Relaxed structures from a DFT study of the aqueous cleavage of the B-O bond of B(OH)2-OB(OH)2 (a cluster model of B2O3) by H3PO4; 3 further explicit waters

They can include metastable forms and fragments. Learned potentials proposed many of the starting structures.

The reactants' complex (2 B, 13 H, 12 O and 1 P atoms, singlet), relaxed in B3LYP-D4 in a continuum of water:
28
pbc="F F F"
O -0.701 3.091 1.598
B -0.86 1.834 1.072
O -1.77 0.968 1.593
O -0.111 1.476 -0.029
B 1.183 1.703 -0.413
O 2.094 2.107 0.542
O 1.584 1.493 -1.695
O 0.629 -1.984 1.701
P -0.175 -2.085 0.372
O -0.405 -3.641 0.175
O -1.515 -1.433 0.373
O 0.798 -1.581 -0.742
O -2.644 -0.233 -1.828
O -0.154 -0.323 -2.798
O 1.687 0.18 2.575
H -1.276 3.258 2.361
H -1.73 0.079 1.162
H 0.403 -1.152 -1.577
H 0.915 1.006 -2.228
H 1.044 -1.087 1.98
H 0.401 -4.185 0.135
H 2.995 2.197 0.196
H -2.336 -0.716 -1.025
H -3.298 -0.816 -2.242
H -1.128 -0.256 -2.597
H -0.073 -0.737 -3.671
H 1.956 0.866 1.925
H 2.487 -0.028 3.083

The products' complex (2 B, 13 H, 12 O and 1 P atoms, singlet), relaxed in B3LYP-D4 in a continuum of water:
28
pbc="F F F"
O -0.509 -1.892 1.212
B -1.387 -0.853 0.995
O -1.225 0.339 1.633
O -2.438 -1.055 0.127
B -0.21 -1.056 -2.468
O -1.285 -1.862 -2.285
O 0.575 -1.218 -3.568
O 0.288 2.438 -1.625
P 1.117 1.121 -1.534
O 1.742 1.131 -0.106
O 2.061 0.979 -2.669
O 0.063 -0.074 -1.502
O 0.928 0.568 3.21
O 2.106 -1.032 1.224
O -1.412 2.733 0.272
H -0.728 -2.695 0.714
H -0.438 0.393 2.245
H -1.792 -1.639 -1.473
H 1.305 -0.565 -3.58
H -0.406 2.577 -0.878
H 1.939 0.239 0.35
H 1.564 -0.004 2.733
H 2.809 -1.656 0.987
H 0.822 0.157 4.082
H -2.317 2.841 -0.059
H 1.252 -1.521 1.17
H -1.413 1.883 0.773
H -3.01 -0.279 0.021

An intermediate (2 B, 13 H, 12 O and 1 P atoms, singlet), relaxed in B3LYP-D4 in a continuum of water:
28
pbc="F F F"
O -1.932 0.453 2.492
B -0.905 -0.32 2.011
O 0.109 -0.716 2.851
O -0.84 -0.745 0.71
B -1.676 -0.236 -0.372
O -3.039 -0.046 0.075
O -1.553 -1.179 -1.496
O -0.183 3.283 -1.298
P 0.222 1.791 -0.935
O 0.892 1.884 0.479
O 1.139 1.179 -1.949
O -1.166 1.141 -0.819
O 1.512 -1.973 0.092
O 2.857 0.277 0.894
O 0.814 -1.324 -2.318
H -2.61 0.552 1.789
H -0.019 -0.413 3.761
H -3.545 0.523 -0.522
H -2.198 -0.99 -2.194
H 0.572 3.882 -1.428
H 1.678 1.248 0.651
H 1.62 -2.877 0.426
H 2.492 -0.613 0.669
H 1.234 -1.713 -1.484
H 1.037 -0.323 -2.261
H 3.07 0.235 1.839
H -0.207 -1.324 -2.067
H 0.626 -1.653 0.404

An intermediate (2 B, 13 H, 12 O and 1 P atoms, singlet), relaxed in B3LYP-D4 in a continuum of water:
28
pbc="F F F"
O -2.348 0.159 2.178
B -1.277 -0.538 1.73
O -0.333 -1.074 2.56
O -1.084 -0.728 0.361
B -1.802 0.165 -0.802
O -1.536 -0.484 -2.028
O -3.177 0.284 -0.447
O 0.07 3.438 -1.335
P 0.277 1.95 -0.826
O 0.945 2.12 0.575
O 1.046 1.082 -1.764
O -1.199 1.506 -0.64
O 0.543 -2.487 -0.337
O 2.113 0.119 1.636
O 2.623 -0.899 -0.868
H -2.941 0.389 1.428
H -0.526 -0.952 3.503
H -0.615 -0.355 -2.307
H -3.676 -0.517 -0.662
H 0.89 3.952 -1.432
H 1.412 1.297 0.996
H 0.215 -2.934 -1.133
H 2.433 -0.372 0.844
H 1.375 -2.016 -0.613
H 3.418 -1.068 -1.395
H 1.398 -0.43 2.016
H 2.139 -0.145 -1.295
H -0.383 -1.458 0.056
